Computed properties of Li4NbSnF12 (C2/m)

Li4NbSnF12 was derived from Li2PbF6 (P-31m; itself a constructed crystal) by replacing Pb by Sn, then replacing 50% of the Sn by Nb in an ordered pattern.

Method
Structure relaxed by r2SCAN in the program VASP. Relaxed separately: PBEsol (VASP) and the machine-learned potential PET-MAD-S 1.6.

Computing times, on virtual CPUs of a shared Intel Xeon server
Method | k-points | One run
r2SCAN (VASP) | 7×7×7 | 5.1 min on 16 CPUs
PBEsol (VASP) | 7×7×7 | 4 min on 12 CPUs
PET-MAD-S 1.6 | n/a | under 1 s on 1 CPU
One run is the wall time to compute the 18-atom cell from scratch, at fixed geometry with those k-points, plus any analysis of its bands, orbitals and charges, which differs between methods.

The density of states is a broadened average over interpolated bands, and can be 20% or more from the value at the Fermi level itself. A review of the runs doubts the density of states, as the average over energy may be far from the value at the Fermi level itself, and can even change the other way.

Structure
The crystal is monoclinic (C2/m). Its primitive cell in POSCAR format:
Li4NbSnF12
1.0
-4.9012 0 0.0055
2.4556 4.249 -4.5804
2.4556 -4.249 -4.5804
Li F Nb Sn
4 12 1 1
Direct
0.0004 0.3337 0.6662
0.4996 0.8338 0.1663
0.4996 0.1663 0.8338
0.0004 0.6662 0.3337
0.5506 0.8789 0.8789
0.0482 0.3767 0.3767
0.9494 0.6211 0.6211
0.4518 0.1233 0.1233
0.0413 0.0425 0.7155
0.5411 0.5413 0.2118
0.9589 0.9587 0.2882
0.4587 0.4575 0.7845
0.5411 0.2118 0.5413
0.0413 0.7155 0.0425
0.4587 0.7845 0.4575
0.9589 0.2882 0.9587
0.75 0.75 0.75
0.25 0.25 0.25

Properties
Method | Formation energy (eV/atom) | Volume per atom (Å³) | Bulk modulus (GPa) | Density of states within 0.4 eV of E_F (states/eV per atom)
r2SCAN | −3.123 | 10.59 | n/a | 0.46
PBEsol | −2.873 | 10.80 | n/a | 0.54
PET-MAD-S 1.6 | −3.125 | 10.62 | 63 | n/a

It has no band gap in r2SCAN, and the states at the Fermi level are mainly Nb d. The hybrid HSE06 in the program VASP has no result, as it failed a test of convergence.

Stability
At 0 K, PET-MAD-S 1.6 finds no imaginary vibration in a supercell of 36 atoms.